Relaxed structures from a DFT study of these cases:
- the sublimation Zn2(C9H18NO)2(Et)2(s) → Zn2(C9H18NO)2(Et)2(g) (C9H18NO has SMILES CC1(C)CCCC(C)(C)N1[O-]); molecular crystal, 2 formula units per primitive cell
- the sublimation 1/2 Zn2(C9H18NO)2(Et)2(s) → ZnC11H23NO(g) (C9H18NO has SMILES CC1(C)CCCC(C)(C)N1[O-]); molecular crystal, 2 formula units per primitive cell
- solid Zn2(C9H18NO)2(Et)2 (C9H18NO has SMILES CC1(C)CCCC(C)(C)N1[O-]); molecular crystal, 2 formula units per primitive cell
- gaseous Zn2(C9H18NO)2(Et)2 (C9H18NO has SMILES CC1(C)CCCC(C)(C)N1[O-]); 2 formula units per primitive cell
- gaseous ZnC11H23NO, the monomer of Zn2(C9H18NO)2(Et)2 (C9H18NO has SMILES CC1(C)CCCC(C)(C)N1[O-]); 2 formula units per primitive cell

They can include metastable forms, forms that only their symmetry keeps from distorting, and reference structures, such as a clean host or a free molecule. Many lattices were held, and may come from another functional.

The crystal (ZnC11H23NO), relaxed in rev-vdW-DF2 with the lattice free:
{"group": "C2/c", "cell": {"a": 9.962, "b": 12.501, "c": 20.183, "beta": 99.47}, "sites": [["C", "8f", 0.0434, 0.333, 0.0592], ["C", "8f", 0.1309, 0.233, 0.0743], ["C", "8f", 0.1336, 0.4322, 0.0633], ["C", "8f", 0.1447, 0.2207, 0.2002], ["C", "8f", 0.1477, 0.479, 0.1867], ["C", "8f", 0.1527, 0.1146, 0.5583], ["C", "8f", 0.1652, 0.0297, 0.3755], ["C", "8f", 0.1678, 0.3518, 0.8553], ["C", "8f", 0.2134, 0.1535, 0.6289], ["C", "8f", 0.2266, 0.2383, 0.1425], ["C", "8f", 0.2282, 0.4434, 0.1315], ["H", "8f", 0.0184, 0.3267, 0.4915], ["H", "8f", 0.0301, 0.3396, 0.4057], ["H", "8f", 0.0506, 0.2681, 0.1943], ["H", "8f", 0.0533, 0.4333, 0.1866], ["H", "8f", 0.0572, 0.1566, 0.5387], ["H", "8f", 0.0667, 0.161, 0.0743], ["H", "8f", 0.0718, 0.4942, 0.5547], ["H", "8f", 0.0965, 0.0017, 0.4095], ["H", "8f", 0.1009, 0.3368, 0.8928], ["H", "8f", 0.1045, 0.3582, 0.8053], ["H", "8f", 0.1046, 0.0505, 0.3266], ["H", "8f", 0.1158, 0.1356, 0.2015], ["H", "8f", 0.1194, 0.4361, 0.6792], ["H", "8f", 0.1286, 0.0285, 0.5575], ["H", "8f", 0.1933, 0.2218, 0.0343], ["H", "8f", 0.195, 0.393, 0.3504], ["H", "8f", 0.1976, 0.4285, 0.0234], ["H", "8f", 0.2056, 0.2398, 0.2494], ["H", "8f", 0.2103, 0.4718, 0.2368], ["H", "8f", 0.2164, 0.103, 0.397], ["H", "8f", 0.2196, 0.429, 0.8668], ["H", "8f", 0.2235, 0.1274, 0.5222], ["H", "8f", 0.2482, 0.2372, 0.6268], ["N", "8f", 0.1971, 0.1594, 0.8565], ["O", "8f", 0.0993, 0.1519, 0.7951], ["Zn", "8f", 0.091, 0.151, 0.6949]]}

A free molecule (22 C, 46 H, 2 N, 2 O and 2 Zn atoms), relaxed in rev-vdW-DF2:
74
pbc="F F F"
H 1.063 2.784 4.465
H 2.123 2.323 3.119
H 1.174 1.083 3.952
H -0.466 -2.596 -4.675
H 0.747 -1.421 -4.13
H -0.974 -1.02 -4.023
H -0.543 -3.155 0.439
H -1.129 -4.126 1.802
H 0.537 -4.33 1.225
H -0.824 -0.882 3.49
H -1.744 -2.416 3.438
H -1.674 -1.376 1.995
H 2.39 -3.814 0.553
H 3.772 -2.805 0.08
H 2.147 -2.409 -0.511
H 2.986 -0.095 0.354
H 4.369 -0.755 1.263
H 3.102 0.175 2.118
H -2.22 2.287 0.534
H -3.877 2.553 -0.039
H -2.59 3.685 -0.502
H -2.987 -0.315 -2.148
H -4.331 0.507 -1.299
H -2.921 -0.068 -0.377
H -0.759 4.326 -1.127
H 0.91 4.276 -1.729
H 0.421 3.216 -0.393
H 1.645 1.55 -1.985
H 1.662 2.65 -3.387
H 0.842 1.064 -3.507
H -0.008 3.379 2.22
H -0.979 2.205 3.107
H 0.452 -3.239 -2.377
H -1.279 -2.914 -2.312
H 2.212 -4.478 2.678
H 2.672 -4.034 4.321
H -2.438 4.407 -2.598
H -2.864 3.974 -4.254
H 0.87 -2.344 4.443
H 0.167 -3.922 4.026
H 3.186 -1.716 3.626
H 4.123 -2.849 2.627
H -3.211 1.608 -3.619
H -4.229 2.646 -2.596
H -0.946 2.42 -4.415
H -0.356 4.033 -3.954
N 1.122 -1.47 1.902
N -1.139 1.465 -1.896
O 0.54 -0.762 0.789
O -0.503 0.773 -0.803
Zn -0.003 1.109 1.087
Zn -0.058 -1.128 -1.065
C 1.145 2.121 3.585
C -0.247 -1.839 -3.901
C -0.252 -3.59 1.408
C -1.096 -1.741 2.857
C 2.707 -2.781 0.361
C 3.289 -0.548 1.309
C -2.816 2.625 -0.328
C -3.237 0.38 -1.331
C 0.084 3.658 -1.344
C 1.055 1.913 -2.839
C -0.009 2.342 2.597
C -0.298 -2.439 -2.489
C 2.236 -3.635 3.39
C -2.4 3.583 -3.332
C 0.825 -3.118 3.656
C 3.101 -2.5 2.852
C -3.184 2.377 -2.825
C -0.956 3.174 -3.607
C 0.168 -2.492 2.409
C 2.521 -1.852 1.579
C -2.562 1.74 -1.566
C -0.259 2.563 -2.375

A free molecule (22 C, 46 H, 2 N, 2 O and 2 Zn atoms), relaxed in rev-vdW-DF2:
74
pbc="F F F"
H 0.002 2.702 4.631
H 0.597 1.124 4.064
H -1.131 1.496 3.992
H -0.002 -2.702 -4.631
H 1.131 -1.496 -3.992
H -0.597 -1.124 -4.064
H -0.414 -3.24 0.446
H -0.978 -4.283 1.765
H 0.733 -4.304 1.293
H -1.121 -1.042 3.482
H -1.885 -2.654 3.337
H -1.802 -1.579 1.918
H 2.57 -3.603 0.76
H 3.872 -2.455 0.388
H 2.262 -2.222 -0.317
H 2.753 0.427 2.373
H 2.82 0.152 0.605
H 4.175 -0.369 1.634
H -2.262 2.222 0.317
H -3.872 2.455 -0.388
H -2.57 3.603 -0.76
H -2.753 -0.427 -2.373
H -4.175 0.369 -1.634
H -2.82 -0.152 -0.605
H 0.414 3.24 -0.446
H -0.733 4.304 -1.293
H 0.978 4.283 -1.765
H 1.802 1.579 -1.918
H 1.885 2.654 -3.337
H 1.121 1.042 -3.482
H 1.041 2.989 2.352
H -0.693 3.288 2.242
H 0.693 -3.288 -2.242
H -1.041 -2.989 -2.352
H 2.306 -4.302 2.865
H 2.605 -3.831 4.537
H -2.306 4.302 -2.865
H -2.605 3.831 -4.537
H 0.638 -2.329 4.538
H 0.127 -3.966 4.07
H 2.928 -1.466 3.886
H 4.043 -2.49 2.954
H -2.928 1.466 -3.886
H -4.043 2.49 -2.954
H -0.638 2.329 -4.538
H -0.127 3.966 -4.07
N 0.976 -1.411 2.022
N -0.976 1.411 -2.022
O 0.397 -0.758 0.875
O -0.397 0.758 -0.875
Zn -0.034 1.16 1.031
Zn 0.034 -1.16 -1.031
C -0.127 1.928 3.855
C 0.127 -1.928 -3.855
C -0.139 -3.652 1.429
C -1.262 -1.909 2.818
C 2.793 -2.542 0.593
C 3.079 -0.272 1.587
C -2.793 2.542 -0.593
C -3.079 0.272 -1.587
C 0.139 3.652 -1.429
C 1.262 1.909 -2.818
C 0.054 2.502 2.443
C -0.054 -2.502 -2.443
C 2.195 -3.468 3.58
C -2.195 3.468 -3.58
C 0.725 -3.096 3.748
C 2.978 -2.247 3.106
C -2.978 2.247 -3.106
C -0.725 3.096 -3.748
C 0.098 -2.528 2.46
C 2.427 -1.649 1.797
C -2.427 1.649 -1.797
C -0.098 2.528 -2.46

A free molecule (11 C, 23 H, 1 N, 1 O and 1 Zn atoms), relaxed in rev-vdW-DF2:
37
pbc="F F F"
H -3.51 2.926 -2.279
H -2.522 2.709 -0.821
H -3.075 1.295 -1.732
H 2.178 -1.943 -0.957
H 1.164 -3.384 -0.673
H 1.852 -2.507 0.706
H -1.451 -1.048 -1.701
H -0.964 -2.762 -1.661
H 0.079 -1.574 -2.482
H 2.479 -0.893 1.807
H 2.789 0.809 2.197
H 3.017 0.227 0.525
H 1.63 2.432 0.259
H 1.08 2.517 1.952
H -0.124 2.379 0.645
H -1.08 3.422 -2.809
H -1.632 2.015 -3.718
H 0.648 -1.952 2.484
H -1.012 -1.665 3.006
H -1.77 -1.377 0.67
H -0.964 -2.951 0.832
H -1.001 0.606 2.029
H 0.358 0.451 3.163
O 1.394 0.332 -1.273
Zn 0.026 1.34 -1.98
N 0.441 -0.032 -0.203
C -2.697 2.324 -1.838
C 1.419 -2.382 -0.294
C -0.586 -1.729 -1.621
C 2.392 0.132 1.424
C 0.88 2.058 0.971
C -1.427 2.382 -2.699
C -0.279 -1.413 2.222
C -0.794 -1.861 0.859
C -0.036 0.092 2.197
C 0.157 -1.498 -0.296
C 0.942 0.528 1.09

A free molecule (11 C, 23 H, 1 N, 1 O and 1 Zn atoms), relaxed in rev-vdW-DF2:
37
pbc="F F F"
H -3.964 2.209 -2.303
H -3.083 1.997 -0.777
H -3.129 0.681 -1.96
H 2.709 -1.136 -0.904
H 2.108 -2.816 -0.939
H 2.397 -2.017 0.617
H 0.743 -1.086 -2.634
H -0.939 -1.101 -2.002
H -0.007 -2.616 -2.114
H 2.246 1.149 2.625
H 2.781 0.914 0.939
H 2.451 -0.493 1.987
H 0.875 2.703 0.773
H 0.167 2.376 2.375
H -0.826 2.141 0.913
H -1.74 3.424 -2.422
H -1.786 2.113 -3.6
H 0.924 -2.079 2.277
H -0.792 -2.315 2.606
H -1.377 -1.871 0.244
H -0.187 -3.189 0.314
H -1.311 0.007 1.933
H -0.075 0.031 3.208
O 1.363 0.881 -1.033
Zn -0.163 1.599 -1.772
N 0.452 0.119 -0.15
C -3.053 1.774 -1.855
C 2.041 -1.854 -0.408
C 0.068 -1.54 -1.894
C 2.124 0.522 1.728
C 0.193 2.042 1.326
C -1.783 2.327 -2.519
C -0.085 -1.763 1.964
C -0.327 -2.11 0.499
C -0.263 -0.261 2.161
C 0.592 -1.336 -0.465
C 0.659 0.58 1.258
